Relaxed point defects in BaSrBiInS5 (Cmc21)

Each is one defect in a periodic cell, named by the atoms that it adds and removes. Nearby atoms may have rearranged, and its site needn't be the most stable one. Unless it was free, the lattice is the bulk crystal's, which may come from another functional.

In in place of one Sr atom (Ba6Bi6In7S30Sr5, charge +1), relaxed in r2SCAN+rVV10:
54
Lattice="-6.1407 -9.0584 0 6.1407 -9.0584 0 0 0 12.6518" pbc="T T T"
Ba -2.039 -7.03 0.043
Ba 2.028 -7.031 0.045
Ba -0.014 -16.098 0.059
S -0.02 -12.934 0.16
S -2.011 -3.856 0.175
S 1.992 -3.854 0.177
S -0.016 -0.827 1.601
S -2.071 -9.81 1.683
S 2.044 -9.816 1.676
Bi -0.013 -3.864 2.032
Bi -2.043 -12.973 2.08
Bi 2.01 -12.974 2.073
S -4.088 -6.476 2.38
S -0.007 -6.45 2.431
S 4.07 -6.474 2.396
In -4.145 -9.935 3.021
In 4.112 -9.948 3.022
In -0.013 -9.959 3.07
S -0.009 -12.311 3.988
S -2.099 -3.247 4.045
S 2.074 -3.228 4.056
Sr -2.095 -6.632 4.641
Sr 2.069 -6.648 4.658
S -4.228 -8.768 5.181
S -0.021 -8.813 5.203
S 4.185 -8.795 5.186
In -0.019 -16.174 5.686
Ba -2.03 -11.105 6.298
Ba 2.009 -11.103 6.297
Ba -0.012 -2.08 6.337
S -1.809 -14.423 6.406
S 1.835 -14.406 6.436
S -0.021 -5.205 6.44
S -2.062 -8.28 7.944
S 2.042 -8.276 7.935
S -0.007 -17.392 8.09
Bi -2.035 -5.205 8.327
Bi 1.998 -5.198 8.34
Bi -0.004 -14.184 8.544
S -4.082 -11.682 8.725
S 4.051 -11.686 8.72
S -0.013 -11.628 8.773
In -0.007 -8.2 9.336
In -4.029 -8.127 9.425
In 4.009 -8.124 9.416
S 0.013 -5.739 10.195
S -2.151 -14.792 10.32
S 2.126 -14.797 10.335
Sr -0.012 -2.366 11.03
Sr -2.076 -11.432 11.108
Sr 2.052 -11.434 11.11
S -4.105 -9.261 11.532
S -0.013 -9.252 11.496
S 4.075 -9.262 11.523

Bi in place of one Sr atom (Ba16Bi17In16S80Sr15, charge +1), relaxed in r2SCAN+rVV10:
144
Lattice="8.1876 0 -12.6518 -8.1876 0 -12.6518 0 18.1168 0" pbc="T T T"
S -0.003 5.2 -25.161
S -0.004 17.317 -23.728
Bi -0.002 14.247 -23.279
S 0 11.659 -22.892
In -0.005 8.191 -22.257
S -0.001 5.804 -21.302
S -2.046 14.885 -21.285
S 2.043 14.885 -21.286
Bi -0.001 2.364 -20.665
Sr -2.048 11.473 -20.591
Sr 2.047 11.474 -20.59
S -1.908 0.327 -20.184
S 1.908 0.326 -20.184
S 0.001 9.299 -20.121
Ba -2.04 7.059 -18.987
Ba 2.035 7.06 -18.986
Ba -4.083 16.128 -18.983
Ba -0.002 16.104 -18.96
Ba 4.077 16.13 -18.983
S -1.977 3.84 -18.891
S 1.969 3.841 -18.891
S -0.003 12.944 -18.825
S -4.092 12.956 -18.832
S 4.088 12.958 -18.833
S -4.08 0.83 -17.36
S 4.071 0.831 -17.36
S -0.003 0.807 -17.314
S -2.051 9.895 -17.339
S 2.042 9.896 -17.338
Bi -4.092 3.894 -16.952
Bi -0.004 3.865 -16.958
Bi 4.091 3.895 -16.954
Bi -2.052 12.961 -16.941
Bi 2.05 12.961 -16.942
S -4.087 6.479 -16.576
S -0.001 6.459 -16.57
S 4.084 6.481 -16.577
S -2.05 15.557 -16.564
S 2.049 15.557 -16.564
In -2.053 0.924 -15.923
In 2.047 0.923 -15.921
In -4.097 9.995 -15.932
In -0.004 9.992 -15.929
In 4.09 9.995 -15.932
S -6.107 3.318 -15.016
S -2.065 3.315 -14.981
S 2.06 3.317 -14.985
S 6.101 3.317 -15.011
S -4.097 12.38 -14.976
S -0.001 12.378 -14.976
S 4.093 12.381 -14.976
Sr -6.139 6.681 -14.279
Sr -2.047 6.668 -14.269
Sr 2.045 6.668 -14.268
Sr 6.137 6.68 -14.281
Sr -4.098 15.727 -14.276
Sr -0.001 15.739 -14.266
Sr 4.099 15.727 -14.277
S -4.093 8.855 -13.808
S 0 8.852 -13.806
S 4.093 8.855 -13.809
S -6.139 17.926 -13.826
S -2.059 17.919 -13.79
S 2.06 17.915 -13.791
S 6.141 17.929 -13.826
Ba -4.108 2.019 -12.654
Ba 0.001 2.019 -12.656
Ba 4.094 2.014 -12.655
Ba -6.142 11.08 -12.664
Ba -2.05 11.078 -12.659
Ba 2.044 11.077 -12.659
Ba 6.137 11.081 -12.665
S -4.117 5.189 -12.484
S -0.004 5.192 -12.493
S 4.11 5.187 -12.485
S -6.152 14.26 -12.497
S -2.056 14.262 -12.492
S 2.05 14.263 -12.492
S 6.146 14.26 -12.498
S -6.144 8.243 -11.015
S -2.054 8.249 -11.015
S 2.044 8.249 -11.015
S 6.134 8.245 -11.016
S -4.105 17.337 -11.006
S -0.005 17.32 -11.007
S 4.097 17.336 -11.005
Bi -6.166 5.236 -10.601
Bi -2.051 5.19 -10.613
Bi 2.045 5.189 -10.613
Bi 6.159 5.237 -10.602
Bi -0.003 14.245 -10.614
Bi 4.089 14.25 -10.619
Bi -4.094 14.252 -10.619
S -6.246 2.605 -10.158
S -2.066 2.596 -10.24
S 2.064 2.596 -10.238
S 6.246 2.609 -10.161
S -4.1 11.665 -10.239
S -0.001 11.656 -10.243
S 4.097 11.663 -10.239
In -4.093 8.157 -9.603
In -0.004 8.153 -9.609
In 4.084 8.156 -9.603
In -6.173 17.224 -9.646
In -2.053 17.215 -9.605
In 2.044 17.215 -9.605
In 6.167 17.222 -9.645
S 2.051 14.835 -8.651
S -4.104 5.77 -8.643
S -0.002 5.767 -8.649
S 4.099 5.768 -8.643
S -2.054 14.835 -8.65
Sr -4.099 2.441 -7.938
Sr 0 2.404 -7.948
Sr 4.098 2.44 -7.938
Sr -2.047 11.472 -7.946
Sr 2.045 11.473 -7.945
S -2.075 0.235 -7.477
S 2.076 0.235 -7.477
S -4.1 9.29 -7.478
S 0 9.29 -7.484
S 4.099 9.29 -7.479
Ba -2.049 7.078 -6.334
Ba 2.043 7.078 -6.335
Ba -0.002 16.131 -6.343
S -2.046 3.898 -6.183
S 2.041 3.898 -6.181
S -0.003 12.951 -6.175
S -0.004 0.845 -4.709
S -2.052 9.903 -4.689
S 2.044 9.903 -4.688
Bi -0.003 3.912 -4.312
Bi -2.052 12.967 -4.299
Bi 2.048 12.967 -4.3
S 0 6.497 -3.921
S -2.05 15.562 -3.931
S 2.05 15.563 -3.929
In -2.059 0.921 -3.315
In 2.052 0.92 -3.314
In -0.004 10 -3.282
S -0.001 12.386 -2.333
Sr -0.001 15.733 -1.633
S -0.001 8.86 -1.157
Ba 0.004 2.025 -0.049

Bi in place of one Ba atom (Ba15Bi17In16S80Sr16, charge +1), relaxed in r2SCAN+rVV10:
144
Lattice="8.1876 0 -12.6518 -8.1876 0 -12.6518 0 18.1168 0" pbc="T T T"
S 0 4.962 -25.211
Bi -0.001 1.945 -24.898
S -0.002 17.465 -23.679
Bi -0.001 14.246 -23.29
S 0.001 11.685 -22.895
In -0.002 8.139 -22.253
S -0.001 5.746 -21.338
S -2.03 14.877 -21.319
S 2.03 14.877 -21.319
Sr -2.05 11.486 -20.581
Sr 2.054 11.486 -20.58
Sr 0.001 2.402 -20.536
S 0.003 9.295 -20.152
S -2.064 0.258 -20.141
S 2.068 0.258 -20.14
Ba -2.044 7.059 -18.996
Ba 2.044 7.059 -18.996
Ba -0.001 16.138 -18.986
S 2.053 3.884 -18.851
S -2.049 3.885 -18.849
S -4.098 12.959 -18.828
S -0.001 12.962 -18.829
S 4.097 12.959 -18.828
S -0.002 0.845 -17.355
S -2.048 9.896 -17.352
S 2.044 9.896 -17.352
S -4.133 0.833 -17.296
S 4.13 0.832 -17.295
Bi 0.001 3.907 -16.954
Bi -4.112 3.901 -16.944
Bi 4.113 3.901 -16.944
Bi -2.049 12.971 -16.939
Bi 2.05 12.971 -16.939
S -4.09 6.498 -16.591
S 0.002 6.498 -16.583
S 4.093 6.499 -16.591
S -2.051 15.562 -16.565
S 2.054 15.562 -16.565
In -2.05 0.941 -15.946
In 2.046 0.941 -15.945
In -4.094 9.994 -15.942
In -0.002 10 -15.942
In 4.09 9.994 -15.942
S -2.04 3.332 -14.993
S 2.041 3.331 -14.992
S -6.138 3.378 -14.988
S 6.14 3.377 -14.985
S -4.094 12.375 -14.976
S 0 12.382 -14.977
S 4.095 12.374 -14.976
Sr -6.131 6.653 -14.331
Sr -2.044 6.683 -14.291
Sr 2.048 6.683 -14.29
Sr 6.135 6.653 -14.33
Sr 0.002 15.736 -14.276
Sr -4.105 15.775 -14.259
Sr 4.108 15.775 -14.258
S -4.1 8.852 -13.816
S 0.003 8.861 -13.816
S 4.105 8.852 -13.817
S -2.046 17.927 -13.816
S 2.05 17.927 -13.816
S -6.234 18.003 -13.735
S 6.24 18.003 -13.733
Ba -4.113 2.031 -12.723
Ba -0.001 2.015 -12.667
Ba 4.11 2.031 -12.724
Ba -6.14 11.073 -12.675
Ba -2.052 11.079 -12.665
Ba 2.051 11.079 -12.665
Ba 6.139 11.073 -12.675
S -4.105 5.204 -12.519
S -0.001 5.191 -12.513
S 4.103 5.204 -12.519
S -6.145 14.267 -12.513
S -2.056 14.262 -12.506
S 2.055 14.261 -12.507
S 6.143 14.267 -12.512
S -6.162 8.18 -11.043
S -2.053 8.244 -11.033
S 2.048 8.244 -11.033
S 6.156 8.179 -11.043
S -4.086 17.325 -11.041
S -0.002 17.313 -11.028
S 4.08 17.324 -11.042
Bi -6.149 5.219 -10.679
Bi 6.147 5.219 -10.681
Bi -2.044 5.183 -10.634
Bi 2.042 5.182 -10.634
Bi -4.088 14.246 -10.628
Bi 0 14.248 -10.622
Bi 4.087 14.247 -10.628
S -6.288 2.51 -10.396
S 6.286 2.508 -10.398
S -2.085 2.592 -10.259
S 2.086 2.592 -10.259
S -4.106 11.654 -10.244
S 0.001 11.655 -10.247
S 4.109 11.654 -10.244
In -4.094 8.137 -9.63
In 4.09 8.136 -9.63
In -0.002 8.156 -9.626
In -6.113 17.243 -9.619
In -2.046 17.212 -9.62
In 2.042 17.212 -9.62
In 6.108 17.243 -9.62
S -4.124 5.739 -8.685
S 4.125 5.736 -8.686
S 0 5.762 -8.673
S -2.049 14.832 -8.657
S 2.05 14.832 -8.657
Sr 0.001 2.419 -7.97
Sr -4.06 2.41 -7.913
Sr 4.064 2.412 -7.915
Sr -2.044 11.475 -7.947
Sr 2.048 11.474 -7.948
S -2.037 0.231 -7.49
S 2.042 0.232 -7.49
S -4.103 9.275 -7.51
S 0.003 9.282 -7.497
S 4.108 9.274 -7.51
Ba -2.052 7.069 -6.354
Ba 2.051 7.07 -6.354
Ba -4.089 16.139 -6.323
Ba 0 16.131 -6.326
Ba 4.088 16.139 -6.323
S -2.047 3.896 -6.196
S 2.047 3.896 -6.196
S -0.001 12.956 -6.17
S -0.002 0.851 -4.686
S -2.051 9.899 -4.7
S 2.047 9.899 -4.7
Bi 0.001 3.907 -4.3
Bi -2.046 12.967 -4.284
Bi 2.047 12.967 -4.284
S 0.001 6.503 -3.95
S -2.045 15.568 -3.895
S 2.049 15.569 -3.895
In -0.002 9.972 -3.291
In -2.001 0.987 -3.229
In 1.998 0.987 -3.23
S 0.001 12.352 -2.322
Sr 0.002 15.749 -1.625
S 0.003 8.826 -1.161

Sr in place of one Bi atom (Ba16Bi15In16S80Sr17, charge -1), loosely relaxed in r2SCAN+rVV10:
144
Lattice="8.1876 0 -12.6518 -8.1876 0 -12.6518 0 18.1168 0" pbc="T T T"
S -0.001 5.168 -25.124
S -0.002 17.269 -23.654
Bi 0 14.211 -23.252
S 0.001 11.619 -22.878
In -0.002 8.117 -22.236
S 0 5.736 -21.268
S -2.045 14.794 -21.287
S 2.046 14.794 -21.287
Sr -2.052 11.434 -20.581
Sr 2.056 11.434 -20.581
Sr 0.002 2.407 -20.537
S -2.043 0.196 -20.115
S 2.048 0.196 -20.115
S 0.003 9.26 -20.115
Ba -2.053 7.035 -18.96
Ba 2.053 7.035 -18.96
Ba -4.089 16.081 -18.967
Ba 4.088 16.081 -18.967
Ba -0.001 16.108 -18.948
S -2.14 3.846 -18.839
S 2.14 3.845 -18.836
S -4.102 12.903 -18.815
S -0.001 12.922 -18.827
S 4.1 12.904 -18.815
S -4.101 0.78 -17.317
S 4.097 0.78 -17.316
S -0.002 0.851 -17.316
S -2.081 9.885 -17.35
S 2.077 9.885 -17.35
Bi -4.069 3.853 -16.962
Bi 4.069 3.854 -16.961
Bi -2.007 12.885 -16.912
Bi 2.007 12.886 -16.912
Sr -0.001 3.888 -16.833
S -4.095 6.453 -16.554
S 4.098 6.454 -16.555
S -2.041 15.499 -16.552
S 2.044 15.499 -16.552
S 0.001 6.766 -16.545
In -0.002 9.637 -15.985
In -2.055 0.908 -15.907
In 2.052 0.91 -15.906
In -4.108 9.953 -15.926
In 4.104 9.952 -15.926
S 0 12.228 -15.02
S -4.098 12.338 -14.963
S 4.098 12.338 -14.963
S -6.171 3.271 -14.939
S -2.127 3.258 -14.913
S 2.124 3.261 -14.911
S 6.172 3.271 -14.938
Sr -6.141 6.618 -14.267
Sr 6.144 6.618 -14.267
Sr -2.04 6.664 -14.256
Sr 2.043 6.663 -14.257
Sr -4.089 15.689 -14.27
Sr 0.002 15.675 -14.269
Sr 4.092 15.69 -14.27
S -4.101 8.821 -13.797
S 4.105 8.821 -13.797
S -6.137 17.864 -13.792
S -2.04 17.861 -13.791
S 2.045 17.862 -13.791
S 6.143 17.863 -13.792
S 0.003 8.849 -13.698
Ba -0.001 1.975 -12.656
Ba -2.048 11.049 -12.667
Ba 2.047 11.05 -12.667
Ba -4.102 1.981 -12.649
Ba 4.103 1.982 -12.649
Ba 8.187 1.981 -12.648
Ba -6.141 11.039 -12.647
Ba 6.14 11.039 -12.647
S -4.106 5.17 -12.479
S -0.001 5.156 -12.513
S 4.103 5.17 -12.479
S -6.142 14.217 -12.487
S -2.047 14.22 -12.488
S 2.046 14.22 -12.488
S 6.14 14.217 -12.487
S -6.147 8.222 -10.995
S -2.05 8.226 -11.01
S 2.046 8.227 -11.01
S 6.143 8.222 -10.994
S -4.098 17.274 -10.998
S -0.002 17.277 -10.998
S 4.094 17.274 -10.998
Bi -6.141 5.15 -10.594
Bi -2.046 5.153 -10.617
Bi 2.045 5.153 -10.617
Bi 6.14 5.151 -10.594
Bi -4.097 14.211 -10.604
Bi 0 14.212 -10.604
Bi 4.097 14.21 -10.604
S -6.147 2.56 -10.219
S -2.04 2.561 -10.236
S 2.042 2.561 -10.237
S 6.148 2.56 -10.218
S -4.093 11.619 -10.233
S 0.001 11.621 -10.234
S 4.096 11.619 -10.233
In -4.091 8.118 -9.601
In -0.002 8.124 -9.605
In 4.087 8.118 -9.601
In -6.146 17.184 -9.591
In -2.05 17.18 -9.594
In 2.046 17.18 -9.595
In 6.142 17.183 -9.591
S 4.074 5.742 -8.65
S -4.073 5.743 -8.65
S 0 5.741 -8.649
S -2.048 14.793 -8.637
S 2.049 14.793 -8.637
Sr -4.088 2.389 -7.934
Sr 0.001 2.379 -7.931
Sr 4.089 2.389 -7.935
Sr -2.045 11.438 -7.936
Sr 2.049 11.438 -7.936
S -2.045 0.189 -7.465
S 2.049 0.189 -7.466
S 0.003 9.25 -7.473
S -4.083 9.252 -7.474
S 4.088 9.251 -7.474
Ba -2.045 7.02 -6.32
Ba 2.044 7.019 -6.32
Ba -0.001 16.09 -6.322
S -2.031 3.845 -6.165
S 2.028 3.845 -6.166
S -0.001 12.913 -6.168
S -0.002 0.787 -4.668
S -2.04 9.852 -4.68
S 2.035 9.852 -4.68
Bi 0 3.853 -4.269
Bi -2.056 12.918 -4.289
Bi 2.055 12.918 -4.289
S 0.001 6.453 -3.903
S -2.046 15.508 -3.91
S 2.048 15.508 -3.91
In -2.046 0.909 -3.256
In 2.043 0.909 -3.256
In -0.002 9.955 -3.264
S 0 12.335 -2.305
Sr 0.002 15.689 -1.614
S 0.003 8.814 -1.141
